Relaxed structures: Fm-3m MgS(100) on R-3c NaNO3(10-14)

6 cells of MgS(100) on 2 of NaNO3(10-14), with [001] along [1-210]; the film is strained by +1.4% and −2.8% in the plane and +0.7% along its normal. The learned potential PET-MAD placed the film on the substrate, for up to three pairs of terminations. DFT then relaxed up to 6 Å on each side of the interface, with the rest of the substrate held and the rest of the film rigid, and the same atoms of each slab alone.

The interface (42 Mg, 28 N, 28 Na, 84 O and 42 S atoms), relaxed in r2SCAN+rVV10:
224
Lattice="5.0344 0 0 0 15.7597 0 0 0 50.4" pbc="T T F"
O 3.165 1.678 6.518
O 1.847 5.631 6.509
O 3.165 9.557 6.518
O 1.847 13.511 6.509
O 1.252 2.44 7.176
N 2.507 2.457 7.217
N 2.509 6.4 7.217
O 3.764 6.378 7.175
O 1.252 10.32 7.176
N 2.507 10.337 7.217
N 2.509 14.279 7.217
O 3.764 14.258 7.175
Na 5.019 0.474 7.315
Na 0.002 4.418 7.31
Na 5.019 8.354 7.315
Na 0.002 12.298 7.31
O 3.083 3.282 7.972
O 1.935 7.218 7.981
O 3.083 11.162 7.972
O 1.935 15.098 7.981
O 4.383 0.909 9.523
O 0.644 4.844 9.52
O 4.383 8.789 9.523
O 0.644 12.724 9.52
O 1.242 1.679 10.233
Na 2.523 3.64 10.243
O 3.786 5.618 10.23
Na 2.505 7.581 10.244
O 1.242 9.559 10.233
Na 2.523 11.52 10.243
O 3.786 13.498 10.23
Na 2.505 15.461 10.244
N 5.027 1.691 10.254
N 0.001 5.628 10.251
N 5.027 9.57 10.254
N 0.001 13.508 10.251
O 4.421 2.486 11.002
O 0.608 6.421 11.001
O 4.421 10.365 11.002
O 0.608 14.301 11.001
O 3.146 0.12 12.498
O 1.888 4.06 12.498
O 3.146 8 12.498
O 1.888 11.94 12.498
O 1.259 0.924 13.234
N 2.517 0.924 13.234
Na 0 2.894 13.234
N 2.517 4.864 13.234
O 3.776 4.864 13.234
Na 0 6.833 13.234
O 1.259 8.803 13.234
N 2.517 8.803 13.234
Na 0 10.773 13.234
N 2.517 12.743 13.234
O 3.776 12.743 13.234
Na 0 14.713 13.234
O 3.146 1.728 13.97
O 1.888 5.667 13.97
O 3.146 9.607 13.97
O 1.888 13.547 13.97
O 0.629 3.336 15.442
O 4.405 7.276 15.442
O 0.629 11.216 15.442
O 4.405 15.156 15.442
N 0 0.2 16.177
O 1.258 0.2 16.177
Na 2.517 2.17 16.177
N 0 4.14 16.177
O 3.776 4.14 16.177
Na 2.517 6.11 16.177
N 0 8.08 16.177
O 1.258 8.08 16.177
Na 2.517 10.05 16.177
N 0 12.02 16.177
O 3.776 12.02 16.177
Na 2.517 13.99 16.177
O 4.405 1.004 16.913
O 0.629 4.944 16.913
O 4.405 8.884 16.913
O 0.629 12.824 16.913
O 1.888 2.613 18.385
O 3.146 6.553 18.385
O 1.888 10.493 18.385
O 3.146 14.433 18.385
Na 0 1.447 19.121
N 2.517 3.417 19.121
O 3.776 3.417 19.121
Na 0 5.387 19.121
O 1.259 7.357 19.121
N 2.517 7.357 19.121
Na 0 9.327 19.121
N 2.517 11.297 19.121
O 3.776 11.297 19.121
Na 0 13.267 19.121
O 1.259 15.236 19.121
N 2.517 15.236 19.121
O 3.146 0.281 19.856
O 1.888 4.221 19.856
O 3.146 8.161 19.856
O 1.888 12.101 19.856
O 0.591 1.917 21.331
O 0.559 9.806 21.343
O 4.363 13.706 21.341
O 4.394 5.733 21.45
Na 2.512 0.707 21.954
O 1.236 14.471 22.027
N 5.02 14.512 22.039
O 3.775 2.696 22.127
N 4.973 6.606 22.14
Na 2.433 8.62 22.06
N 4.985 10.568 22.126
N 5.022 2.619 22.168
Na 2.43 4.643 22.227
O 1.191 6.643 22.15
O 3.733 10.547 22.171
Na 2.498 12.53 22.17
O 4.426 15.358 22.742
O 4.31 7.418 22.815
O 0.585 11.346 22.87
O 0.626 3.252 23.045
O 1.911 0.711 24.088
O 2.329 9.035 24.345
O 3.435 13.185 24.312
O 2.494 5.503 24.7
O 0.322 5.563 24.825
N 2.298 1.468 24.993
O 3.456 1.888 25.011
N 1.444 6.007 25.143
O 1.474 13.701 25.088
N 2.708 13.847 25.085
Na 0.076 15.617 25.067
N 2.711 9.89 25.156
Na 5.005 11.727 25.192
Na 3.952 7.365 25.287
O 2.119 10.952 25.328
Na 4.986 3.44 25.393
O 3.789 9.655 25.836
O 1.457 1.78 25.898
O 1.498 7.005 25.912
O 3.249 14.692 25.852
S 1.253 4.38 28.018
S 3.821 12.282 28.043
S 3.857 1.786 28.123
Mg 1.302 7.034 28.126
S 3.821 6.983 28.115
S 1.26 9.662 28.113
Mg 3.779 9.674 28.081
Mg 1.355 1.745 28.157
S 1.176 14.889 28.163
Mg 3.683 14.865 28.173
Mg 3.762 4.405 28.382
Mg 1.305 12.277 28.352
Mg 3.812 1.737 30.724
Mg 1.265 4.391 30.735
S 1.285 6.998 30.741
Mg 3.803 7.056 30.728
Mg 1.271 9.619 30.706
S 3.789 9.654 30.735
Mg 3.804 12.264 30.733
Mg 1.237 14.925 30.737
S 1.292 1.787 30.758
S 3.785 4.396 30.812
S 1.284 12.269 30.805
S 3.757 14.885 30.764
Mg 1.273 1.765 33.368
S 3.791 1.765 33.368
S 1.273 4.391 33.368
Mg 3.791 4.391 33.368
Mg 1.273 7.018 33.368
S 3.791 7.018 33.368
S 1.273 9.644 33.368
Mg 3.791 9.644 33.368
Mg 1.273 12.271 33.368
S 3.791 12.271 33.368
S 1.273 14.898 33.368
Mg 3.791 14.898 33.368
S 1.273 1.765 35.976
Mg 3.791 1.765 35.976
Mg 1.273 4.391 35.976
S 3.791 4.391 35.976
S 1.273 7.018 35.976
Mg 3.791 7.018 35.976
Mg 1.273 9.644 35.976
S 3.791 9.644 35.976
S 1.273 12.271 35.976
Mg 3.791 12.271 35.976
Mg 1.273 14.898 35.976
S 3.791 14.898 35.976
Mg 1.273 1.765 38.584
S 3.791 1.765 38.584
S 1.273 4.391 38.584
Mg 3.791 4.391 38.584
Mg 1.273 7.018 38.584
S 3.791 7.018 38.584
S 1.273 9.644 38.584
Mg 3.791 9.644 38.584
Mg 1.273 12.271 38.584
S 3.791 12.271 38.584
S 1.273 14.898 38.584
Mg 3.791 14.898 38.584
S 1.273 1.761 41.16
Mg 3.79 1.764 41.242
Mg 1.273 4.391 41.242
S 3.79 4.388 41.16
S 1.273 7.014 41.16
Mg 3.79 7.018 41.242
Mg 1.273 9.644 41.242
S 3.79 9.641 41.16
S 1.273 12.268 41.16
Mg 3.79 12.271 41.242
Mg 1.273 14.898 41.242
S 3.79 14.894 41.16
Mg 1.272 1.764 43.676
Mg 3.789 4.391 43.676
Mg 1.272 7.018 43.676
Mg 3.789 9.644 43.676
Mg 1.272 12.271 43.676
Mg 3.789 14.898 43.676
S 3.79 1.762 43.864
S 1.273 4.388 43.864
S 3.79 7.015 43.864
S 1.273 9.641 43.864
S 3.79 12.268 43.864
S 1.273 14.895 43.864

The strained slab of Fm-3m MgS(100) alone (42 Mg and 42 S atoms), relaxed in r2SCAN+rVV10:
84
Lattice="5.0344 0 0 0 15.7597 0 0 0 28.8" pbc="T T F"
S 3.789 1.757 6.498
S 1.272 4.384 6.498
S 3.789 7.01 6.498
S 1.272 9.637 6.498
S 3.789 12.263 6.498
S 1.272 14.89 6.498
Mg 1.272 1.758 6.691
Mg 3.789 4.385 6.691
Mg 1.272 7.011 6.691
Mg 3.789 9.638 6.691
Mg 1.272 12.265 6.691
Mg 3.789 14.891 6.691
Mg 3.79 1.759 9.136
Mg 1.273 4.386 9.136
Mg 3.79 7.012 9.136
Mg 1.273 9.639 9.136
Mg 3.79 12.265 9.136
Mg 1.273 14.892 9.136
S 1.273 1.759 9.202
S 3.79 4.385 9.202
S 1.273 7.012 9.202
S 3.79 9.639 9.202
S 1.273 12.265 9.202
S 3.79 14.892 9.202
Mg 1.274 1.762 11.792
S 3.791 1.762 11.792
S 1.274 4.389 11.792
Mg 3.791 4.389 11.792
Mg 1.274 7.016 11.792
S 3.791 7.016 11.792
S 1.274 9.642 11.792
Mg 3.791 9.642 11.792
Mg 1.274 12.269 11.792
S 3.791 12.269 11.792
S 1.274 14.895 11.792
Mg 3.791 14.895 11.792
S 1.274 1.762 14.4
Mg 3.791 1.762 14.4
Mg 1.274 4.389 14.4
S 3.791 4.389 14.4
S 1.274 7.016 14.4
Mg 3.791 7.016 14.4
Mg 1.274 9.642 14.4
S 3.791 9.642 14.4
S 1.274 12.269 14.4
Mg 3.791 12.269 14.4
Mg 1.274 14.895 14.4
S 3.791 14.895 14.4
Mg 1.274 1.762 17.008
S 3.791 1.762 17.008
S 1.274 4.389 17.008
Mg 3.791 4.389 17.008
Mg 1.274 7.016 17.008
S 3.791 7.016 17.008
S 1.274 9.642 17.008
Mg 3.791 9.642 17.008
Mg 1.274 12.269 17.008
S 3.791 12.269 17.008
S 1.274 14.895 17.008
Mg 3.791 14.895 17.008
S 1.273 1.759 19.583
S 3.791 4.386 19.583
S 1.273 7.012 19.583
S 3.791 9.639 19.583
S 1.273 12.265 19.583
S 3.791 14.892 19.583
Mg 3.79 1.762 19.666
Mg 1.273 4.389 19.666
Mg 3.79 7.015 19.666
Mg 1.273 9.642 19.666
Mg 3.79 12.269 19.666
Mg 1.273 14.895 19.666
Mg 1.272 1.762 22.099
Mg 3.789 4.389 22.099
Mg 1.272 7.015 22.099
Mg 3.789 9.642 22.099
Mg 1.272 12.269 22.099
Mg 3.789 14.895 22.099
S 3.79 1.759 22.288
S 1.273 4.386 22.288
S 3.79 7.013 22.288
S 1.273 9.639 22.288
S 3.79 12.266 22.288
S 1.273 14.892 22.288
